Relaxed structures from a DFT study of interstitial K at the 90° Shockley partial in Si (Fd-3m)

They can include metastable forms and reference structures, such as a clean host or a free molecule. Learned potentials proposed many of the starting structures, and made any amorphous part.

The defect in the dipole's cell (KSi576, charge +1), relaxed in r2SCAN:
577
Lattice="18.8602 -18.9094 0.0129 21.0645 18.9094 -0.0214 0 0 15.3992" pbc="T T T"
Si 19.651 -16.149 0.017
Si 21.837 -15.346 0.018
Si 15.081 -12.995 0.014
Si 21.743 -12.989 0.013
Si 17.3 -12.203 0.015
Si 23.927 -12.159 0.012
Si 10.557 -9.849 0.015
Si 17.261 -9.839 0.012
Si 23.901 -9.817 0.008
Si 19.484 -9.059 0.011
Si 19.503 -6.701 0.012
Si 26.13 -6.693 0.001
Si 8.26 -5.883 0.009
Si 15.068 -5.894 0.005
Si 21.728 -5.921 0.01
Si 28.347 -5.922 0.022
Si 21.809 -3.567 0.012
Si 28.397 -3.57 0.036
Si 15.159 -3.529 0.004
Si 3.687 -2.757 0.019
Si 17.43 -2.757 0.005
Si 24.036 -2.799 0.008
Si 17.717 -0.407 0.014
Si 1.096 0.398 0.028
Si 19.951 0.398 -0.003
Si 20.241 2.747 0.008
Si 34.044 2.703 0.016
Si 7.342 2.792 0
Si 13.739 2.896 0.017
Si 22.488 3.547 0.008
Si 36.249 3.55 0.006
Si 15.947 3.606 0.008
Si 29.337 3.559 0.049
Si 16.013 5.941 0.01
Si 22.609 5.905 0.006
Si 29.365 5.92 0.023
Si 18.224 6.709 0.004
Si 24.852 6.684 0.008
Si 31.634 6.664 -0.002
Si 24.89 9.05 0.004
Si 11.646 9.065 -0.009
Si 18.25 9.054 0.006
Si 13.851 9.827 0.026
Si 20.457 9.848 -0.001
Si 27.126 9.832 0.014
Si 20.428 12.203 -0.004
Si 27.104 12.207 0.001
Si 16.034 12.925 -0.01
Si 22.635 12.995 -0.005
Si 22.545 15.353 -0.008
Si 18.126 16.13 -0.012
Si 3.359 -0.398 0.079
Si 7.632 0.429 0.07
Si 13.833 12.161 0.058
Si 30.628 -2.841 0.152
Si 13.341 0.614 0.263
Si 31.329 -0.636 0.691
Si 11.13 0.619 1.254
Si 33.466 -0.633 1.694
Si 11.716 -3.424 1.805
Si 10.576 2.87 1.76
Si 16.342 -16.146 1.944
Si 18.539 -15.343 1.944
Si 18.43 -12.988 1.938
Si 25.027 -12.957 1.922
Si 13.905 -12.254 1.936
Si 20.636 -12.198 1.936
Si 13.894 -9.862 1.929
Si 20.597 -9.843 1.933
Si 27.189 -9.816 1.907
Si 16.133 -9.064 1.939
Si 29.407 -9.092 1.925
Si 9.432 -9.038 1.944
Si 22.805 -9.046 1.935
Si 29.404 -6.772 1.932
Si 16.16 -6.688 1.942
Si 22.826 -6.697 1.933
Si 9.435 -6.635 1.93
Si 18.405 -5.911 1.939
Si 25.042 -5.919 1.926
Si 11.686 -5.822 1.869
Si 25.12 -3.57 1.932
Si 4.838 -3.534 1.948
Si 18.499 -3.548 1.944
Si 33.782 -2.932 1.939
Si 20.746 -2.759 1.938
Si 14.05 -2.701 1.909
Si 20.984 -0.403 1.934
Si 27.55 -0.448 1.901
Si 23.233 0.399 1.912
Si 37.736 0.404 1.92
Si 23.581 2.745 1.93
Si 4.081 2.761 1.932
Si 16.956 2.756 1.938
Si 32.742 3.384 1.925
Si 19.181 3.546 1.937
Si 25.868 3.514 1.95
Si 6.231 3.61 1.904
Si 12.709 3.732 1.921
Si 32.729 5.802 1.921
Si 19.292 5.901 1.931
Si 25.975 5.886 1.929
Si 12.734 6.039 1.931
Si 14.948 6.74 1.935
Si 21.516 6.698 1.931
Si 8.344 6.771 1.861
Si 28.263 9.044 1.943
Si 14.955 9.068 1.946
Si 21.555 9.058 1.928
Si 17.157 9.842 1.931
Si 23.779 9.848 1.928
Si 17.127 12.182 1.931
Si 23.758 12.212 1.924
Si 19.317 12.985 1.923
Si 25.981 13.009 1.927
Si 19.225 15.335 1.916
Si 21.409 16.141 1.916
Si 21.102 18.501 1.927
Si 31.598 -6.008 2.022
Si 27.338 -2.801 1.96
Si 7.06 -2.706 1.955
Si 14.518 -0.373 2.009
Si 4.488 0.415 1.999
Si 16.733 0.402 1.963
Si 30.384 2.655 2.033
Si 28.24 6.649 1.977
Si 31.589 -3.681 2.095
Si 6.798 -0.339 2.106
Si 29.855 0.295 2.361
Si 11.228 -0.341 3.46
Si 34.297 0.345 3.707
Si 9.469 3.687 3.694
Si 26.09 -9.07 3.839
Si 12.776 -9.033 3.846
Si 12.788 -6.633 3.824
Si 10.656 -2.648 3.753
Si 24.273 -0.411 3.832
Si 36.599 -0.419 3.793
Si 1.119 0.405 3.846
Si 26.492 0.374 3.795
Si 33.997 2.708 3.827
Si 13.679 2.784 3.828
Si 36.222 3.534 3.834
Si 9.451 6.011 3.764
Si 24.908 9.066 3.849
Si 20.419 12.192 3.849
Si 27.147 12.256 3.848
Si 22.625 12.984 3.847
Si 22.527 15.34 3.841
Si 18.124 16.141 3.841
Si 19.658 -16.146 3.869
Si 21.841 -15.341 3.869
Si 15.071 -13.01 3.857
Si 21.739 -12.991 3.861
Si 17.294 -12.213 3.86
Si 23.93 -12.193 3.857
Si 10.548 -9.873 3.862
Si 23.891 -9.851 3.856
Si 17.263 -9.849 3.858
Si 19.488 -9.062 3.858
Si 19.515 -6.703 3.857
Si 26.091 -6.744 3.851
Si 28.307 -6.043 3.854
Si 15.048 -5.872 3.864
Si 21.739 -5.909 3.857
Si 8.323 -5.803 3.864
Si 28.326 -3.737 3.866
Si 21.835 -3.554 3.855
Si 34.84 -3.629 3.893
Si 15.116 -3.495 3.871
Si 8.312 -3.389 3.853
Si 3.662 -2.767 3.864
Si 24.062 -2.765 3.852
Si 17.406 -2.745 3.87
Si 3.347 -0.406 3.869
Si 17.692 -0.395 3.931
Si 13.422 0.427 3.901
Si 19.955 0.397 3.89
Si 20.251 2.747 3.862
Si 26.974 2.7 3.883
Si 7.297 2.894 3.855
Si 22.5 3.545 3.859
Si 15.895 3.556 3.859
Si 29.357 5.821 3.918
Si 15.99 5.907 3.86
Si 22.621 5.907 3.852
Si 31.61 6.632 3.854
Si 18.205 6.687 3.855
Si 24.867 6.692 3.854
Si 11.642 6.776 3.851
Si 18.239 9.035 3.853
Si 11.639 9.096 3.858
Si 13.857 9.818 3.878
Si 20.446 9.837 3.853
Si 27.147 9.866 3.86
Si 13.846 12.14 3.912
Si 16.029 12.942 3.868
Si 30.464 -2.88 4.03
Si 29.317 3.419 3.983
Si 7.708 0.605 4.121
Si 29.9 -0.638 4.567
Si 9.908 0.61 5.123
Si 27.674 -0.619 5.531
Si 10.444 2.854 5.627
Si 11.704 -3.436 5.738
Si 33.422 -0.44 5.718
Si 37.72 0.397 5.708
Si 8.358 6.75 5.714
Si 21.122 18.509 5.743
Si 16.31 -16.155 5.784
Si 18.517 -15.355 5.79
Si 18.419 -12.997 5.788
Si 25.026 -12.943 5.795
Si 13.944 -12.207 5.781
Si 20.627 -12.207 5.787
Si 20.588 -9.852 5.785
Si 13.915 -9.832 5.769
Si 27.195 -9.827 5.76
Si 22.795 -9.061 5.78
Si 29.4 -9.065 5.794
Si 9.43 -9.05 5.789
Si 16.15 -9.049 5.78
Si 16.176 -6.682 5.777
Si 22.813 -6.715 5.782
Si 29.398 -6.743 5.802
Si 9.433 -6.648 5.785
Si 31.603 -6.004 5.845
Si 18.42 -5.908 5.781
Si 25.024 -5.946 5.776
Si 11.678 -5.833 5.762
Si 4.824 -3.551 5.779
Si 25.081 -3.611 5.781
Si 18.521 -3.549 5.78
Si 27.291 -2.903 5.771
Si 20.77 -2.754 5.781
Si 33.71 -2.802 5.784
Si 7.031 -2.709 5.769
Si 14.008 -2.696 5.819
Si 21.046 -0.404 5.793
Si 4.33 0.41 5.818
Si 23.286 0.402 5.779
Si 16.942 2.75 5.788
Si 4.088 2.773 5.78
Si 23.59 2.751 5.784
Si 19.176 3.54 5.783
Si 25.865 3.528 5.788
Si 32.864 3.507 5.784
Si 6.242 3.632 5.799
Si 12.655 3.587 5.753
Si 12.702 5.931 5.761
Si 19.29 5.897 5.779
Si 25.97 5.894 5.782
Si 32.788 5.88 5.774
Si 14.913 6.698 5.785
Si 21.518 6.689 5.778
Si 28.227 6.662 5.812
Si 14.937 9.037 5.8
Si 21.555 9.049 5.775
Si 28.258 9.048 5.787
Si 17.147 9.811 5.779
Si 23.78 9.836 5.776
Si 17.129 12.15 5.778
Si 23.754 12.199 5.769
Si 19.312 12.984 5.772
Si 25.974 12.995 5.771
Si 19.227 15.341 5.769
Si 21.414 16.145 5.767
Si 31.583 -3.683 5.902
Si 6.534 -0.374 5.88
Si 14.247 -0.334 5.949
Si 16.564 0.409 5.85
Si 30.638 2.678 5.89
Si 31.24 0.373 6.185
Si 9.814 -0.373 7.306
Si 26.763 0.332 7.538
Si 10.406 -2.681 7.595
Si 24.437 -0.413 7.645
Si 34.53 0.368 7.599
Si 9.465 3.679 7.586
Si 9.442 6.001 7.641
Si 19.654 -16.148 7.713
Si 21.839 -15.345 7.715
Si 15.077 -12.996 7.711
Si 21.744 -12.989 7.711
Si 17.298 -12.201 7.714
Si 23.927 -12.159 7.711
Si 10.55 -9.867 7.715
Si 17.263 -9.837 7.711
Si 23.9 -9.818 7.707
Si 12.785 -9.054 7.696
Si 19.488 -9.053 7.71
Si 26.107 -9.037 7.685
Si 12.811 -6.668 7.673
Si 19.515 -6.693 7.711
Si 26.126 -6.698 7.7
Si 8.26 -5.884 7.708
Si 15.066 -5.898 7.704
Si 21.743 -5.904 7.708
Si 28.34 -5.933 7.722
Si 28.385 -3.588 7.732
Si 34.814 -3.638 7.686
Si 8.186 -3.511 7.697
Si 15.159 -3.532 7.703
Si 21.843 -3.545 7.709
Si 3.689 -2.756 7.718
Si 17.431 -2.758 7.704
Si 24.078 -2.755 7.702
Si 17.72 -0.408 7.711
Si 36.741 -0.414 7.659
Si 1.106 0.399 7.723
Si 19.956 0.398 7.692
Si 20.25 2.746 7.708
Si 27.021 2.691 7.671
Si 34.026 2.703 7.709
Si 7.342 2.791 7.7
Si 13.735 2.896 7.716
Si 29.332 3.429 7.746
Si 22.502 3.543 7.709
Si 36.235 3.549 7.7
Si 15.943 3.608 7.708
Si 29.364 5.827 7.722
Si 16.011 5.942 7.71
Si 22.614 5.901 7.706
Si 31.612 6.641 7.698
Si 11.646 6.741 7.682
Si 18.222 6.709 7.704
Si 24.859 6.677 7.709
Si 24.893 9.045 7.704
Si 11.645 9.062 7.689
Si 18.25 9.052 7.705
Si 13.85 9.826 7.726
Si 20.456 9.848 7.699
Si 27.128 9.827 7.714
Si 20.429 12.202 7.695
Si 27.105 12.203 7.7
Si 16.025 12.937 7.689
Si 22.636 12.995 7.694
Si 22.548 15.353 7.69
Si 18.112 16.131 7.688
Si 3.365 -0.397 7.777
Si 7.633 0.429 7.769
Si 13.829 12.159 7.76
Si 30.599 -2.853 7.86
Si 13.335 0.615 7.962
Si 31.14 -0.611 8.372
Si 11.126 0.619 8.955
Si 33.355 -0.611 9.356
Si 11.715 -3.424 9.504
Si 10.574 2.871 9.46
Si 16.346 -16.145 9.631
Si 18.543 -15.341 9.638
Si 18.432 -12.986 9.634
Si 25.027 -12.958 9.621
Si 13.903 -12.255 9.635
Si 20.637 -12.196 9.634
Si 13.894 -9.863 9.627
Si 20.599 -9.841 9.631
Si 27.188 -9.818 9.606
Si 16.133 -9.063 9.637
Si 29.406 -9.099 9.624
Si 9.432 -9.041 9.64
Si 22.807 -9.042 9.633
Si 29.403 -6.781 9.629
Si 16.162 -6.687 9.639
Si 22.831 -6.693 9.632
Si 9.435 -6.637 9.628
Si 18.408 -5.909 9.636
Si 25.046 -5.912 9.626
Si 11.685 -5.824 9.567
Si 25.132 -3.561 9.627
Si 4.839 -3.534 9.646
Si 18.506 -3.546 9.639
Si 33.753 -2.902 9.629
Si 20.755 -2.755 9.628
Si 14.049 -2.702 9.606
Si 21.017 -0.403 9.609
Si 27.608 -0.435 9.572
Si 23.285 0.39 9.557
Si 37.747 0.407 9.594
Si 23.612 2.737 9.622
Si 4.082 2.761 9.631
Si 16.955 2.756 9.635
Si 32.743 3.383 9.625
Si 19.18 3.547 9.631
Si 25.912 3.491 9.62
Si 6.231 3.61 9.603
Si 12.707 3.732 9.622
Si 32.728 5.799 9.618
Si 19.293 5.9 9.629
Si 25.987 5.868 9.623
Si 12.733 6.039 9.631
Si 14.947 6.74 9.635
Si 21.516 6.698 9.627
Si 8.344 6.769 9.561
Si 28.268 9.03 9.637
Si 14.955 9.067 9.646
Si 21.555 9.057 9.626
Si 17.156 9.842 9.628
Si 23.779 9.848 9.624
Si 17.127 12.182 9.622
Si 23.759 12.212 9.622
Si 19.317 12.985 9.62
Si 25.981 13.01 9.624
Si 19.226 15.335 9.608
Si 21.41 16.141 9.611
Si 21.109 18.501 9.615
Si 31.594 -6.01 9.723
Si 27.35 -2.791 9.657
Si 7.061 -2.705 9.654
Si 14.515 -0.373 9.706
Si 4.491 0.416 9.698
Si 16.728 0.403 9.656
Si 30.39 2.64 9.729
Si 28.25 6.63 9.658
Si 31.574 -3.685 9.794
Si 6.8 -0.338 9.805
Si 29.803 0.335 10.033
Si 11.228 -0.341 11.16
Si 34.327 0.344 11.335
Si 26.456 0.384 11.417
Si 9.467 3.687 11.395
Si 26.089 -9.071 11.538
Si 12.779 -9.029 11.544
Si 26.089 -6.744 11.55
Si 12.79 -6.631 11.522
Si 24.057 -2.767 11.544
Si 10.656 -2.648 11.452
Si 24.249 -0.411 11.515
Si 36.62 -0.418 11.461
Si 1.12 0.406 11.539
Si 34.026 2.706 11.507
Si 13.679 2.784 11.527
Si 22.501 3.542 11.537
Si 36.241 3.538 11.525
Si 22.622 5.906 11.547
Si 9.45 6.011 11.464
Si 31.617 6.639 11.55
Si 24.868 6.691 11.538
Si 18.239 9.035 11.549
Si 24.908 9.065 11.543
Si 27.147 9.866 11.549
Si 20.419 12.192 11.546
Si 27.147 12.256 11.544
Si 22.625 12.984 11.544
Si 22.528 15.34 11.537
Si 18.128 16.141 11.531
Si 19.658 -16.146 11.565
Si 21.841 -15.341 11.567
Si 15.077 -13.006 11.553
Si 21.739 -12.991 11.56
Si 17.299 -12.211 11.558
Si 23.93 -12.194 11.556
Si 10.55 -9.867 11.56
Si 23.89 -9.852 11.554
Si 17.265 -9.847 11.556
Si 19.489 -9.061 11.556
Si 19.515 -6.702 11.555
Si 28.309 -6.052 11.55
Si 15.05 -5.87 11.562
Si 21.738 -5.91 11.554
Si 8.323 -5.803 11.562
Si 28.33 -3.748 11.556
Si 21.832 -3.555 11.55
Si 34.843 -3.631 11.563
Si 15.117 -3.493 11.567
Si 8.311 -3.388 11.552
Si 3.663 -2.767 11.562
Si 17.407 -2.745 11.563
Si 3.348 -0.406 11.566
Si 17.695 -0.394 11.616
Si 13.422 0.427 11.599
Si 19.959 0.397 11.561
Si 20.252 2.747 11.551
Si 26.985 2.7 11.587
Si 7.296 2.895 11.556
Si 15.894 3.555 11.557
Si 29.362 5.83 11.614
Si 15.99 5.907 11.559
Si 18.205 6.686 11.552
Si 11.642 6.776 11.552
Si 11.64 9.096 11.559
Si 13.858 9.816 11.578
Si 20.446 9.837 11.551
Si 13.847 12.139 11.608
Si 16.031 12.941 11.556
Si 30.459 -2.865 11.731
Si 29.34 3.431 11.675
Si 7.706 0.605 11.822
Si 29.893 -0.619 12.251
Si 9.907 0.61 12.824
Si 27.5 -0.694 13.163
Si 10.444 2.854 13.327
Si 11.706 -3.434 13.437
Si 33.584 -0.482 13.369
Si 23.236 0.409 13.45
Si 37.728 0.397 13.393
Si 8.358 6.752 13.414
Si 21.126 18.509 13.436
Si 16.316 -16.156 13.482
Si 18.521 -15.356 13.489
Si 18.419 -12.999 13.487
Si 25.026 -12.942 13.495
Si 13.964 -12.189 13.48
Si 20.626 -12.21 13.487
Si 20.584 -9.857 13.485
Si 13.924 -9.818 13.468
Si 27.196 -9.825 13.459
Si 22.791 -9.068 13.479
Si 29.402 -9.062 13.495
Si 9.431 -9.044 13.486
Si 16.157 -9.042 13.479
Si 16.177 -6.678 13.476
Si 22.801 -6.726 13.482
Si 29.402 -6.739 13.501
Si 9.434 -6.644 13.484
Si 25.01 -5.963 13.476
Si 31.609 -6.001 13.541
Si 18.419 -5.907 13.479
Si 11.68 -5.831 13.461
Si 4.823 -3.551 13.478
Si 25.049 -3.633 13.479
Si 18.515 -3.549 13.477
Si 27.267 -2.967 13.465
Si 20.762 -2.757 13.476
Si 33.741 -2.841 13.475
Si 7.03 -2.708 13.469
Si 14.011 -2.695 13.517
Si 21.013 -0.404 13.478
Si 4.325 0.409 13.519
Si 16.572 0.408 13.544
Si 16.943 2.749 13.484
Si 4.085 2.773 13.481
Si 23.564 2.756 13.476
Si 19.177 3.539 13.476
Si 25.831 3.545 13.462
Si 32.945 3.546 13.473
Si 6.24 3.632 13.499
Si 12.656 3.586 13.454
Si 12.702 5.931 13.462
Si 19.29 5.897 13.477
Si 25.961 5.908 13.475
Si 32.811 5.911 13.469
Si 14.914 6.697 13.485
Si 21.517 6.689 13.473
Si 28.218 6.683 13.495
Si 14.938 9.036 13.5
Si 21.555 9.049 13.473
Si 28.255 9.064 13.481
Si 17.148 9.81 13.476
Si 23.779 9.835 13.471
Si 17.131 12.15 13.47
Si 23.753 12.2 13.467
Si 19.314 12.984 13.469
Si 25.974 12.994 13.468
Si 19.23 15.341 13.462
Si 21.416 16.145 13.463
Si 31.593 -3.677 13.59
Si 6.531 -0.374 13.581
Si 14.253 -0.333 13.646
Si 30.739 2.755 13.557
Si 31.467 0.358 13.769
Si 9.814 -0.372 15.007
K 29.109 0.772 15.007
Si 10.407 -2.681 15.295
Si 26.473 0.289 15.27
Si 34.578 0.371 15.301
Si 9.465 3.679 15.286
Si 9.443 6.002 15.34
Si 12.793 -9.044 15.396
Si 26.11 -9.034 15.385
Si 12.814 -6.661 15.373
Si 34.836 -3.654 15.387
Si 8.186 -3.51 15.397
Si 24.242 -0.453 15.367
Si 36.778 -0.412 15.359
Si 26.91 2.736 15.38
Si 11.647 6.743 15.382
